Relaxed point defects in Ba3SnO4 (Pmn21)

Each is one defect in a periodic cell, named by the atoms that it adds and removes. Nearby atoms may have rearranged, and its site needn't be the most stable one. Unless it was free, the lattice is the bulk crystal's, which may come from another functional.

P in place of one O atom (Ba24O31PSn8, charge +1), loosely relaxed in r2SCAN:
64
Lattice="0 0 -11.1465 10.4525 0 -5.5732 0 -11.1224 -5.5732" pbc="T T T"
Ba 7.87 -9.706 -19.494
Ba 10.354 -9.728 -17.045
P 3.334 -9.42 -16.98
O 5.263 -6.215 -16.761
Ba 10.357 -4.267 -16.768
O 7.407 -9.682 -16.722
Ba 7.893 -6.953 -16.628
O 7.653 -4.22 -16.628
Sn 5.474 -10.11 -16.32
O 10.367 -10.784 -14.715
O 5.206 -4.005 -14.724
O 5.509 -9.891 -14.333
O 0.135 -10.505 -14.156
O 10.375 -4.964 -14.167
Ba 5.187 -7.025 -14.055
Sn 0.245 -7.014 -13.901
O 7.644 -6.956 -13.86
Ba 2.653 -4.141 -13.898
Ba 7.781 -4.148 -13.89
Ba 5.197 -1.291 -13.869
Ba 8.097 -9.774 -13.799
O 2.415 -6.91 -13.841
O 7.669 -1.334 -13.793
Ba 2.827 -9.792 -13.731
O 10.421 -6.968 -11.856
O 0.016 -6.861 -11.861
O 5.24 -6.152 -11.524
Ba 10.346 -4.17 -11.273
O 2.332 -9.585 -11.242
O 2.35 -4.151 -11.156
Sn 5.414 -4.139 -11.174
Ba 2.669 -1.543 -11.153
Sn 5.538 -9.751 -11.079
Ba 2.711 -6.876 -11.13
Ba 7.762 -6.925 -11.134
O 7.631 -4.153 -11.069
O 7.806 -9.775 -11.044
Ba 8.061 -1.425 -11.023
O 5.447 -0.959 -10.993
O 5.219 -4.255 -9.137
O 5.292 -9.697 -9.033
Ba 2.365 -9.806 -8.713
Ba 7.853 -4.337 -8.353
Ba 2.635 -4.163 -8.42
Sn 0.294 -1.419 -8.422
Sn 0.163 -6.976 -8.338
O 2.324 -6.811 -8.344
O 2.495 -1.332 -8.349
O 7.541 -6.994 -8.227
Ba 5.309 -1.562 -8.227
O 7.792 -1.424 -8.189
Ba 5.044 -7.111 -8.148
O 0.104 -1.466 -6.396
Sn 5.476 -4.158 -5.593
O 2.378 -3.979 -5.637
O 5.331 -0.654 -5.613
Ba 2.499 -6.534 -5.476
Ba 2.647 -1.452 -5.54
Ba 7.995 -1.404 -5.476
Ba 0.08 -9.603 -5.425
O 0.037 -5.043 -3.169
Sn 0.133 -1.514 -2.751
O 2.387 -1.385 -2.763
O 0.086 -0.948 -0.775

P in place of one O atom (Ba24O31PSn8, charge +3), loosely relaxed in r2SCAN:
64
Lattice="0 0 -11.1465 10.4525 0 -5.5732 0 -11.1224 -5.5732" pbc="T T T"
Ba 7.763 -9.91 -19.566
O 10.451 -6.838 -17.299
O 5.265 -6.197 -16.952
O 7.492 -9.764 -16.816
Sn 5.366 -9.749 -16.845
Ba 10.408 -9.648 -16.692
Ba 7.837 -6.958 -16.569
O 7.636 -4.241 -16.627
Ba 10.397 -4.182 -16.597
O 1.564 -9.618 -15.623
O 5.223 -9.241 -14.889
P 0.295 -9.564 -14.573
O 5.227 -4.137 -14.634
O 10.391 -10.659 -14.354
Ba 7.589 -9.787 -14.06
Ba 5.208 -6.764 -13.88
Ba 2.511 -4.246 -13.94
Ba 7.885 -4.135 -13.895
O 2.249 -6.986 -13.795
O 7.685 -6.978 -13.826
O 7.582 -1.449 -13.847
Sn 0.036 -7.047 -13.723
Ba 5.13 -1.561 -13.701
Ba 3.118 -9.83 -13.503
Ba 10.199 -9.802 -11.897
O 7.67 -9.817 -11.213
Sn 5.521 -9.643 -11.191
Ba 7.985 -6.976 -11.15
O 5.329 -6.219 -11.219
Ba 2.691 -6.863 -11.104
Sn 5.555 -4.207 -11.052
O 7.731 -4.234 -11.053
Ba 2.499 -1.468 -11.073
Ba 7.965 -1.405 -11.105
O 5.16 -0.657 -11.098
O 2.435 -9.631 -10.986
O 2.416 -4.062 -11.002
O 5.305 -9.724 -9.165
O 5.413 -4.284 -8.997
Ba 2.727 -9.75 -8.551
O 0.114 -4.91 -8.483
Ba 5.202 -1.63 -8.516
Ba 5.375 -6.947 -8.36
O 7.646 -1.42 -8.358
O 8.276 -7.111 -8.26
Sn 0.337 -6.945 -8.323
O 2.579 -6.942 -8.251
Ba 2.78 -4.268 -8.256
Ba 8.042 -4.149 -8.323
O 2.42 -1.352 -8.251
Sn 0.317 -1.235 -8.332
O 10.398 -1.461 -6.392
O 0.138 -7.022 -6.284
O 0.075 -1.232 -6.335
O 5.149 -0.469 -6.098
Ba 0.014 -4.242 -5.726
Ba 7.732 -1.419 -5.62
O 2.483 -4.227 -5.467
Sn 5.417 -4.171 -5.545
Ba 2.726 -1.47 -5.51
Ba 2.649 -7.02 -5.397
O 0.008 -5.174 -3.253
Sn 0.207 -1.523 -2.856
O 2.388 -1.328 -2.697

P in place of one O atom (Ba24O31PSn8, atomic moments summing to 0.6 μB), loosely relaxed in r2SCAN:
64
Lattice="0 0 -11.1465 10.4525 0 -5.5732 0 -11.1224 -5.5732" pbc="T T T"
Ba 7.865 -9.721 -19.466
Ba 10.411 -9.74 -17.038
P 3.108 -9.47 -16.882
Ba 10.362 -4.248 -16.773
O 5.214 -6.198 -16.71
O 7.748 -9.795 -16.595
Ba 7.897 -6.983 -16.623
O 7.642 -4.239 -16.639
Sn 5.562 -9.909 -16.51
O 5.209 -3.898 -14.754
O 10.414 -10.781 -14.648
O 5.526 -9.813 -14.47
O 10.376 -4.96 -14.164
O 0.131 -10.52 -14.125
Ba 5.175 -7.069 -14.101
Ba 8.092 -9.774 -13.85
Sn 0.25 -7.016 -13.86
O 7.633 -6.945 -13.876
Ba 2.69 -4.161 -13.876
Ba 7.782 -4.155 -13.905
O 2.405 -6.901 -13.811
O 7.686 -1.355 -13.824
Ba 5.212 -1.271 -13.822
Ba 2.884 -9.824 -13.731
O 0.017 -6.872 -11.824
O 10.37 -6.944 -11.84
O 5.22 -6.091 -11.612
O 2.42 -9.557 -11.207
O 2.358 -4.154 -11.157
Ba 10.335 -4.158 -11.234
Sn 5.421 -4.101 -11.208
Sn 5.523 -9.728 -11.096
Ba 2.744 -6.879 -11.106
Ba 7.706 -6.938 -11.148
O 7.621 -4.186 -11.085
Ba 2.682 -1.519 -11.143
O 5.473 -0.807 -11.103
O 7.756 -9.792 -11.022
Ba 8.058 -1.393 -11.027
O 5.211 -4.174 -9.179
O 5.258 -9.745 -9.053
Ba 2.384 -9.838 -8.67
Ba 7.797 -4.359 -8.352
Ba 2.661 -4.165 -8.4
Ba 5.322 -1.464 -8.366
Sn 0.302 -1.435 -8.405
Sn 0.166 -6.973 -8.318
O 2.332 -6.794 -8.318
O 2.503 -1.348 -8.32
O 7.477 -7.008 -8.229
O 7.796 -1.454 -8.207
Ba 4.999 -7.257 -8.004
O 0.123 -1.482 -6.373
O 5.292 -0.616 -5.74
Sn 5.464 -4.152 -5.61
O 2.375 -3.995 -5.633
Ba 2.692 -1.48 -5.534
Ba 7.926 -1.408 -5.505
Ba 0.021 -9.653 -5.415
Ba 2.437 -6.565 -5.447
O 0.027 -5.038 -3.116
Sn 0.134 -1.542 -2.747
O 2.402 -1.417 -2.75
O 0.057 -1.064 -0.748

P in place of one O atom (Ba24O31PSn8, charge +2, atomic moments summing to 0.7 μB), relaxed in r2SCAN:
64
Lattice="0 0 -11.1465 10.4525 0 -5.5732 0 -11.1224 -5.5732" pbc="T T T"
Ba 7.775 -9.784 -19.555
Sn 5.396 -9.687 -16.854
O 5.254 -6.142 -16.924
O 7.522 -9.75 -16.794
Ba 10.438 -9.683 -16.706
Ba 7.869 -6.948 -16.708
Ba 10.4 -4.223 -16.749
O 7.643 -4.211 -16.648
O 1.574 -9.892 -15.618
O 5.239 -9.21 -14.893
O 5.279 -4.04 -14.658
P 0.324 -9.957 -14.522
O 10.426 -10.625 -14.292
Ba 7.6 -9.743 -14.047
Ba 5.255 -6.71 -13.979
Ba 2.638 -4.155 -13.88
Ba 7.958 -4.105 -13.925
Sn 0.312 -7.043 -13.849
O 2.451 -6.966 -13.796
O 7.716 -7.011 -13.817
O 7.674 -1.41 -13.777
Ba 5.197 -1.48 -13.665
Ba 3.168 -9.857 -13.498
Ba 10.183 -9.695 -11.841
O 0.054 -6.972 -11.835
O 5.283 -6.128 -11.346
O 7.649 -9.777 -11.195
Sn 5.497 -9.612 -11.126
Ba 2.705 -6.879 -11.095
Ba 7.908 -6.93 -11.126
O 7.72 -4.196 -11.064
Sn 5.53 -4.139 -11.098
Ba 8.019 -1.383 -11.096
O 5.141 -0.584 -11.114
O 2.462 -9.643 -10.969
O 2.41 -4.053 -11.026
Ba 2.447 -1.407 -11.048
O 5.281 -10.069 -9.153
O 5.338 -4.267 -9.048
O 0.068 -4.965 -8.581
Ba 5.219 -1.619 -8.594
Ba 2.703 -9.775 -8.527
Ba 5.221 -6.884 -8.389
Sn 0.237 -6.977 -8.344
O 7.679 -7.032 -8.277
Ba 2.672 -4.244 -8.316
Ba 7.983 -4.208 -8.328
Sn 0.342 -1.423 -8.274
O 7.676 -1.439 -8.343
O 2.454 -6.985 -8.238
O 2.494 -1.465 -8.21
O 10.38 -1.445 -6.376
O 0.093 -6.956 -6.285
O 0.14 -1.341 -6.253
O 5.149 -0.339 -6.314
Ba 0.022 -4.234 -5.609
Sn 5.445 -4.115 -5.562
Ba 7.759 -1.372 -5.639
Ba 2.664 -6.971 -5.452
Ba 2.799 -1.477 -5.511
O 2.491 -4.264 -5.449
O 0.088 -5.027 -2.996
Sn 0.181 -1.513 -2.844
O 2.398 -1.348 -2.672

P in place of one O atom (Ba24O31PSn8, charge -1), loosely relaxed in r2SCAN:
64
Lattice="0 0 -11.1465 10.4525 0 -5.5732 0 -11.1224 -5.5732" pbc="T T T"
Ba 8.021 -9.553 -19.37
P 10.223 -6.954 -17.401
Ba 10.409 -9.935 -16.572
O 2.515 -9.803 -16.607
O 7.583 -9.81 -16.579
Sn 5.373 -9.713 -16.62
Ba 7.371 -6.907 -16.582
O 7.528 -4.128 -16.644
Ba 10.418 -4.017 -16.47
O 5.159 -4.398 -14.698
O 5.242 -9.714 -14.563
Sn 0.269 -7.067 -14.206
O 0.031 -10.564 -14.13
O 2.489 -6.93 -13.996
Ba 2.506 -4.219 -13.958
Ba 5.222 -1.313 -13.965
Ba 2.583 -9.739 -13.873
Ba 7.925 -9.682 -13.884
O 7.579 -6.93 -13.907
Ba 7.774 -4.202 -13.93
O 7.655 -1.48 -13.812
Ba 5.132 -6.992 -13.714
O 0.083 -1.4 -11.773
O 5.329 -6.118 -11.262
O 5.247 -0.603 -11.321
Ba 2.709 -6.981 -11.118
Ba 8.049 -6.909 -11.146
O 7.701 -4.175 -11.075
Sn 5.525 -4.089 -11.133
Ba 2.728 -1.456 -11.085
Ba 7.866 -1.41 -11.11
O 2.435 -9.747 -10.998
Sn 5.533 -9.664 -11.033
O 7.71 -9.742 -11.018
O 2.436 -4.187 -11.031
O 5.353 -3.978 -9.1
O 5.336 -9.739 -8.983
Ba 5.19 -6.939 -8.629
O 7.598 -6.949 -8.556
O 0.018 -4.99 -8.497
O 0.071 -10.546 -8.404
Sn 0.232 -7.034 -8.408
O 2.428 -6.932 -8.401
Ba 2.683 -9.74 -8.298
Ba 8.05 -4.334 -8.287
Ba 2.801 -4.222 -8.315
Sn 0.241 -1.445 -8.314
O 2.458 -1.368 -8.258
Ba 5.283 -1.341 -8.33
O 7.748 -1.296 -8.227
O 0.151 -7.024 -6.356
O 5.064 -5.897 -6.255
O 0.06 -1.401 -6.269
Ba 0.009 -4.157 -5.864
O 5.308 -0.543 -5.71
Ba 0.036 -9.773 -5.61
Ba 2.711 -6.935 -5.592
Sn 5.297 -3.996 -5.569
O 2.48 -4.093 -5.536
Ba 2.707 -1.384 -5.522
Ba 7.904 -1.352 -5.508
O 0.046 -5.083 -3.514
Sn 0.213 -1.446 -2.672
O 2.455 -1.369 -2.68

Cu in place of one Sn atom (Ba24CuO32Sn7, charge -1), loosely relaxed in r2SCAN:
64
Lattice="0 0 -11.1465 10.4525 0 -5.5732 0 -11.1224 -5.5732" pbc="T T T"
Ba 7.868 -9.767 -19.458
Cu 10.375 -6.287 -18.898
O 5.268 -6.167 -16.941
Ba 7.885 -6.966 -16.836
Ba 10.432 -9.767 -16.748
Sn 5.41 -9.707 -16.693
O 2.441 -9.817 -16.616
O 7.644 -9.778 -16.609
O 7.663 -4.218 -16.646
Ba 10.408 -4.102 -16.522
O 5.235 -4.104 -14.691
O 5.284 -9.687 -14.645
O 0.02 -10.426 -14.141
O 10.409 -4.976 -14.032
Ba 2.49 -4.359 -14.015
Ba 5.114 -1.363 -13.972
Ba 7.864 -9.795 -13.879
Ba 2.633 -9.578 -13.912
O 2.937 -6.958 -13.95
Sn 10.234 -7.029 -13.923
Ba 5.413 -6.915 -13.949
Ba 7.803 -4.071 -13.896
O 7.588 -1.419 -13.852
O 8.064 -6.92 -13.77
O 0.018 -1.501 -11.875
O 0.025 -7.24 -11.794
Ba 10.435 -4.138 -11.379
O 5.376 -6.191 -11.299
O 5.265 -0.623 -11.314
Ba 10.441 -9.875 -11.243
Ba 2.59 -6.946 -11.199
Sn 5.456 -4.156 -11.155
O 7.668 -9.761 -11.052
Sn 5.424 -9.686 -11.116
O 2.396 -4.206 -11.058
O 7.662 -4.148 -11.092
Ba 2.699 -1.439 -11.14
Ba 7.874 -1.372 -11.125
O 2.453 -9.802 -11.044
Ba 8.067 -6.881 -10.903
O 5.249 -9.73 -9.076
O 10.326 -5.072 -9.087
O 5.302 -4.07 -9.111
O 0.002 -10.544 -8.487
Ba 5.249 -6.913 -8.481
Ba 2.601 -9.593 -8.356
Ba 7.965 -4.077 -8.357
Ba 5.151 -1.36 -8.411
Sn 0.256 -1.344 -8.373
O 7.729 -7.124 -8.285
O 2.701 -6.92 -8.328
Ba 2.697 -4.3 -8.332
O 7.629 -1.368 -8.27
O 2.413 -1.318 -8.291
O 0.03 -7.198 -6.305
O 0.032 -1.368 -6.339
O 5.261 -0.597 -5.773
O 2.453 -4.159 -5.564
Sn 5.412 -4.147 -5.591
Ba 2.676 -1.381 -5.554
Ba 7.815 -1.389 -5.551
Ba 2.621 -6.967 -5.544
Sn 0.239 -1.447 -2.776
O 2.402 -1.363 -2.704

Cu in place of one Sn atom (Ba24CuO32Sn7, charge +1), loosely relaxed in r2SCAN:
64
Lattice="0 0 -11.1465 10.4525 0 -5.5732 0 -11.1224 -5.5732" pbc="T T T"
Ba 7.807 -9.733 -19.477
O 10.259 -6.757 -17.477
O 10.401 -1.306 -17.341
Ba 10.439 -9.663 -16.921
O 5.24 -6.17 -16.932
O 2.417 -9.841 -16.672
Sn 5.476 -9.755 -16.676
O 7.674 -9.809 -16.653
Ba 7.836 -6.966 -16.712
O 7.614 -4.216 -16.649
Ba 10.414 -4.187 -16.648
O 5.22 -4.052 -14.691
O 5.38 -9.727 -14.625
O 10.385 -10.726 -14.486
O 2.509 -7.009 -14.102
O 0.074 -10.453 -14.012
Ba 5.191 -6.891 -14.045
Ba 2.597 -4.178 -13.952
Ba 2.8 -9.766 -13.874
Ba 7.982 -9.665 -13.918
O 7.671 -6.932 -13.945
Ba 7.842 -4.176 -13.908
Ba 5.148 -1.375 -13.854
O 7.585 -1.4 -13.861
Cu 0.871 -6.906 -13.331
O 5.241 -6.133 -11.412
Ba 10.424 -4.269 -11.27
Ba 7.786 -6.992 -11.179
Ba 7.973 -1.402 -11.162
O 5.285 -0.664 -11.236
O 7.635 -9.816 -11.07
O 2.439 -9.745 -11.093
Sn 5.405 -9.718 -11.123
O 7.664 -4.232 -11.075
Sn 5.46 -4.119 -11.138
Ba 2.648 -1.42 -11.119
Ba 10.421 -9.748 -10.987
Ba 2.778 -6.926 -11.04
O 2.427 -4.232 -11.04
O 5.172 -9.812 -9.072
O 5.309 -4.117 -9.088
O 10.406 -3.421 -8.662
O 7.588 -7.069 -8.494
O 0.009 -4.967 -8.473
Ba 2.484 -9.827 -8.405
Ba 5.398 -1.413 -8.415
Sn 0.181 -6.995 -8.322
Ba 5.158 -7.032 -8.327
O 2.388 -6.938 -8.34
Ba 7.927 -4.399 -8.329
Ba 2.712 -4.177 -8.314
O 8.178 -1.476 -8.309
Sn 0.309 -1.389 -8.34
O 2.538 -1.368 -8.29
Sn 10.389 -1.469 -8.194
O 0.003 -7.086 -6.25
O 0.095 -1.527 -6.306
O 5.251 -0.602 -5.89
Ba 2.653 -7.036 -5.584
Sn 5.393 -4.138 -5.589
O 2.428 -4.266 -5.509
Ba 2.67 -1.421 -5.516
Ba 7.812 -1.413 -5.446
O 2.13 -1.451 -2.734

Cu in place of one Sn atom (Ba24CuO32Sn7, charge -3), relaxed in r2SCAN:
64
Lattice="0 0 -11.1465 10.4525 0 -5.5732 0 -11.1224 -5.5732" pbc="T T T"
O 10.435 -10.687 -19.812
Ba 7.979 -9.762 -19.506
Cu 10.389 -7.435 -19.332
Ba 10.422 -4.306 -16.952
Sn 5.416 -9.749 -16.759
Ba 7.935 -6.973 -16.848
O 2.466 -9.832 -16.684
O 7.668 -9.809 -16.66
Ba 10.427 -9.738 -16.749
O 5.272 -6.259 -16.669
O 7.659 -4.229 -16.646
O 5.306 -3.892 -14.772
O 5.269 -9.584 -14.732
O 10.432 -4.937 -14.195
Ba 2.475 -9.551 -13.978
Ba 5.454 -6.956 -13.973
Sn 10.259 -6.954 -13.95
Ba 5.158 -1.305 -13.994
Ba 7.915 -9.773 -13.894
Ba 2.69 -4.297 -13.914
Ba 7.944 -4.05 -13.923
O 3.03 -6.894 -13.789
O 8.057 -6.85 -13.774
O 7.641 -1.312 -13.832
O 10.437 -1.603 -11.99
O 0.043 -7.011 -11.824
O 5.244 -0.672 -11.254
Sn 5.426 -9.774 -11.169
Ba 10.434 -9.698 -11.18
Ba 2.605 -6.988 -11.196
Sn 5.433 -4.219 -11.216
Ba 2.592 -1.459 -11.159
O 2.417 -9.848 -11.074
O 7.648 -9.809 -11.095
O 5.331 -6.256 -11.052
O 2.455 -4.224 -11.108
O 7.667 -4.211 -11.096
Ba 7.883 -1.418 -11.118
Ba 10.425 -4.247 -11.012
Ba 8.005 -6.972 -10.878
O 5.204 -3.771 -9.25
O 5.286 -9.654 -9.136
O 0.033 -10.317 -8.39
Ba 5.189 -7.049 -8.389
Ba 2.601 -4.298 -8.388
Sn 0.227 -1.554 -8.44
Ba 5.079 -1.229 -8.415
Ba 2.566 -9.623 -8.335
Ba 7.799 -4.04 -8.336
O 2.389 -1.374 -8.297
O 2.668 -6.909 -8.224
O 7.608 -6.632 -8.207
O 7.559 -1.257 -8.234
O -0.001 -6.91 -6.342
O 5.247 -0.697 -5.651
Sn 5.439 -4.22 -5.624
Ba 2.598 -1.46 -5.565
Ba 7.925 -1.421 -5.557
Ba 2.553 -6.949 -5.46
O 2.442 -4.218 -5.535
O 0.055 -3.954 -2.861
Sn 0.209 -1.368 -2.876
O 2.427 -1.369 -2.726
O 0.001 -1.433 -0.835

Cu in place of one Sn atom (Ba24CuO32Sn7, atomic moments summing to 0.7 μB), relaxed in r2SCAN:
64
Lattice="0 0 -11.1465 10.4525 0 -5.5732 0 -11.1224 -5.5732" pbc="T T T"
Ba 7.834 -9.789 -19.469
Cu 10.375 -6.298 -18.823
O 10.438 -7.104 -17.201
Ba 10.418 -9.725 -16.794
Ba 7.796 -6.949 -16.83
Sn 5.414 -9.703 -16.7
O 2.455 -9.812 -16.619
O 7.64 -9.777 -16.63
O 7.635 -4.216 -16.646
Ba 10.402 -4.095 -16.501
O 5.311 -9.686 -14.651
O 5.244 -4.195 -14.671
O 0.04 -10.398 -14.114
Ba 2.515 -4.348 -14.002
Ba 5.116 -1.385 -13.969
Ba 7.901 -9.792 -13.888
Ba 2.697 -9.632 -13.921
O 2.996 -6.984 -13.943
O 8.265 -6.994 -13.944
Ba 5.463 -6.922 -13.866
Ba 7.822 -4.066 -13.895
O 7.586 -1.437 -13.88
O 0.018 -1.48 -11.891
O 5.394 -6.208 -11.285
Ba 10.439 -4.087 -11.315
O 5.254 -0.616 -11.334
Ba 10.446 -9.884 -11.212
Ba 2.625 -6.952 -11.245
Sn 5.468 -4.172 -11.15
O 2.438 -9.764 -11.055
Sn 5.439 -9.674 -11.14
O 7.668 -9.749 -11.053
O 2.397 -4.22 -11.05
O 7.665 -4.159 -11.104
Ba 2.69 -1.455 -11.143
Ba 7.877 -1.361 -11.134
Ba 8.097 -6.877 -10.863
O 5.232 -9.733 -9.096
O 10.321 -5.186 -9.083
O 5.305 -4.116 -9.101
O 0.022 -10.517 -8.538
Ba 5.13 -6.936 -8.47
Ba 2.625 -9.694 -8.36
O 2.275 -6.958 -8.398
O 0.01 -4.894 -8.402
Ba 7.942 -4.115 -8.351
Ba 5.174 -1.354 -8.426
Sn 0.258 -1.321 -8.363
O 7.56 -7.101 -8.321
Sn 0.017 -6.92 -8.286
Ba 2.736 -4.233 -8.31
O 2.43 -1.362 -8.3
O 7.644 -1.394 -8.303
O 0.061 -7.225 -6.286
O 0.036 -1.349 -6.333
O 5.181 -6.127 -5.904
O 5.261 -0.576 -5.823
Sn 5.381 -4.129 -5.579
Ba 2.68 -1.353 -5.56
Ba 7.81 -1.399 -5.58
Ba 2.616 -6.97 -5.46
O 2.466 -4.163 -5.544
Sn 0.236 -1.437 -2.786
O 2.407 -1.362 -2.719

Si in place of one O atom (Ba24O31SiSn8), relaxed in r2SCAN:
64
Lattice="0 0 -11.1465 10.4525 0 -5.5732 0 -11.1224 -5.5732" pbc="T T T"
Ba 7.48 -9.251 -19.558
O 9.302 -10.596 -18.369
O 5.331 -6.237 -16.76
Sn 5.34 -9.752 -16.74
O 7.661 -4.144 -16.654
Ba 7.938 -6.872 -16.645
O 2.286 -9.955 -16.545
O 7.419 -9.518 -16.535
O 5.048 -9.538 -14.744
O 5.324 -4.03 -14.647
Si 9.359 -0.411 -14.159
Ba 5.192 -6.869 -14.008
O 7.962 -1.416 -13.971
Ba 2.557 -9.846 -13.861
Ba 7.779 -9.632 -13.935
Ba 2.671 -4.242 -13.851
Ba 8.034 -4.207 -13.922
Sn 0.276 -7.055 -13.812
O 2.447 -7.011 -13.806
O 7.649 -6.885 -13.819
Ba 5.317 -1.531 -13.834
O 0.16 -7.03 -11.764
Ba 10.326 -9.825 -11.372
Sn 5.314 -9.727 -11.289
O 5.356 -6.127 -11.344
O 7.468 -9.567 -11.217
Ba 7.864 -6.898 -11.153
Sn 5.536 -4.089 -11.194
O 5.373 -0.7 -11.21
O 2.422 -9.995 -11.057
Ba 2.861 -7.07 -11.075
Ba 0.076 -4.337 -11.117
O 7.76 -4.094 -11.122
Ba 2.523 -1.502 -11.081
Ba 8.044 -1.213 -11.131
O 2.561 -4.401 -11.039
Ba 0.022 -9.555 -10.868
O 5.042 -8.946 -9.425
O 5.397 -3.978 -9.157
Ba 5.269 -1.363 -8.564
O 0.012 -5.183 -8.539
O 0.078 -10.541 -8.386
Ba 2.751 -4.343 -8.35
Ba 8.061 -4.037 -8.353
O 7.756 -1.244 -8.4
Ba 2.804 -9.8 -8.336
Sn 0.249 -7.15 -8.274
Ba 5.205 -6.577 -8.347
O 2.705 -1.378 -8.251
O 2.426 -7.056 -8.225
O 7.666 -6.698 -8.221
Sn 0.67 -2.095 -8.088
O 0.089 -7.126 -6.216
Ba 7.916 -1.351 -5.684
Ba 0.111 -4.505 -5.598
Ba 2.739 -7.165 -5.491
Sn 5.457 -4.182 -5.54
Ba 2.867 -1.539 -5.504
O 2.561 -4.447 -5.37
O 5.342 -0.6 -5.211
O 0.101 -5.033 -2.91
Sn 0.329 -1.43 -2.938
O 2.556 -1.415 -2.721
O 0.047 -1.83 -0.98

Si in place of one O atom (Ba24O31SiSn8, charge +2), loosely relaxed in r2SCAN:
64
Lattice="0 0 -11.1465 10.4525 0 -5.5732 0 -11.1224 -5.5732" pbc="T T T"
Ba 7.587 -9.343 -19.548
O 10.03 -11.083 -18.644
Sn 5.397 -9.771 -16.801
O 5.299 -6.212 -16.769
O 7.56 -9.69 -16.722
Ba 7.903 -6.906 -16.659
O 7.65 -4.187 -16.651
O 2.286 -9.92 -16.494
O 5.17 -9.482 -14.808
O 5.299 -4.02 -14.649
Si 9.328 -0.646 -14.464
Ba 7.767 -9.606 -13.977
Ba 5.187 -6.833 -14.014
O 7.66 -6.842 -13.856
Ba 8.011 -4.196 -13.904
O 7.881 -1.305 -13.938
Ba 2.661 -9.777 -13.845
Sn 0.255 -7.072 -13.787
O 2.428 -7.01 -13.797
Ba 2.667 -4.246 -13.83
Ba 5.291 -1.531 -13.762
O 0.125 -7.03 -11.749
Ba 10.326 -9.797 -11.446
O 5.308 -6.115 -11.366
Sn 5.383 -9.717 -11.259
O 7.542 -9.622 -11.235
Ba 7.81 -6.926 -11.17
Sn 5.493 -4.086 -11.186
O 5.348 -0.712 -11.176
Ba 2.827 -7.023 -11.063
Ba 0.008 -4.328 -11.148
O 7.723 -4.087 -11.116
Ba 2.447 -1.453 -11.082
Ba 8.029 -1.285 -11.071
O 2.44 -9.959 -11.04
O 2.476 -4.274 -10.953
Ba 0.011 -9.578 -10.938
O 5.19 -8.947 -9.387
O 5.353 -4.004 -9.144
Ba 5.153 -1.397 -8.637
O 7.6 -1.229 -8.451
O 0.07 -10.506 -8.446
Ba 2.834 -9.746 -8.388
O 0.112 -4.978 -8.442
Ba 8.004 -4.098 -8.363
Sn 0.257 -7.015 -8.311
Ba 5.212 -6.605 -8.339
Ba 2.732 -4.311 -8.287
O 2.444 -6.995 -8.225
O 7.685 -6.773 -8.242
O 2.479 -1.418 -8.171
Sn 0.569 -1.941 -7.601
O 0.07 -7.118 -6.261
Ba 7.78 -1.408 -5.849
Ba 2.735 -7.176 -5.498
Ba 0.069 -4.58 -5.467
Sn 5.456 -4.165 -5.539
O 2.507 -4.343 -5.39
Ba 2.999 -1.534 -5.386
O 5.367 -0.562 -5.11
Sn 0.341 -1.408 -2.941
O 0.085 -5.046 -2.842
O 2.522 -1.376 -2.684
O 0.007 -1.787 -0.978

Si in place of one O atom (Ba24O31SiSn8, charge +4), loosely relaxed in r2SCAN:
64
Lattice="0 0 -11.1465 10.4525 0 -5.5732 0 -11.1224 -5.5732" pbc="T T T"
Sn 9.742 -7.506 -19.874
O 10.409 -10.388 -19.538
Ba 7.693 -10.012 -19.432
O 5.391 -6.175 -16.75
Ba 10.396 -9.863 -16.748
Sn 5.451 -9.653 -16.655
O 2.355 -9.726 -16.583
O 7.646 -9.695 -16.609
O 7.812 -4.221 -16.606
Ba 8.028 -6.928 -16.532
Ba 10.359 -3.79 -16.331
O 5.357 -3.973 -14.677
O 5.24 -9.749 -14.623
O 10.44 -10.592 -14.155
Ba 5.186 -6.947 -14.119
Ba 2.848 -3.967 -14.087
Ba 5.156 -1.292 -13.963
Ba 7.873 -9.768 -13.914
O 7.667 -6.974 -13.941
Ba 2.613 -9.677 -13.831
O 2.447 -6.887 -13.773
Ba 7.819 -4.097 -13.79
O 7.619 -1.458 -13.838
Si 1.078 -6.256 -13.123
O 1.562 -5.289 -11.914
O 0.054 -1.379 -11.804
O 5.28 -6.065 -11.601
Ba 7.739 -6.974 -11.381
O 5.284 -0.546 -11.392
Ba 10.321 -9.821 -11.236
Ba 10.398 -4.204 -11.201
O 2.405 -9.711 -11.054
Sn 5.429 -9.691 -11.147
Ba 7.87 -1.373 -11.06
Ba 2.688 -1.109 -11.05
O 7.589 -9.773 -11.034
Sn 5.43 -4.137 -11.009
O 7.562 -4.128 -11.04
Ba 3.084 -7.192 -10.841
O 5.143 -9.598 -9.105
O 5.314 -4.442 -8.99
Sn 0.332 -6.822 -8.412
Ba 5.178 -1.293 -8.4
Ba 2.572 -9.721 -8.292
O 0.177 -4.773 -8.329
Ba 7.915 -4.104 -8.312
O 7.634 -1.453 -8.271
Sn 0.209 -1.315 -8.276
O 2.532 -6.835 -8.199
O 2.415 -1.309 -8.246
Ba 5.324 -7 -8.088
O 7.899 -6.943 -8.127
Ba 2.822 -4.122 -8.012
O 0.021 -7.082 -6.422
O 0.032 -1.416 -6.235
O 5.224 -0.585 -5.779
Sn 5.583 -4.14 -5.557
Ba 7.772 -1.357 -5.582
Ba 2.518 -7.023 -5.483
O 2.446 -4.167 -5.48
Ba 2.657 -1.278 -5.517
O 0.249 -5.384 -3.136
Sn 0.221 -1.475 -2.704
O 2.414 -1.341 -2.637
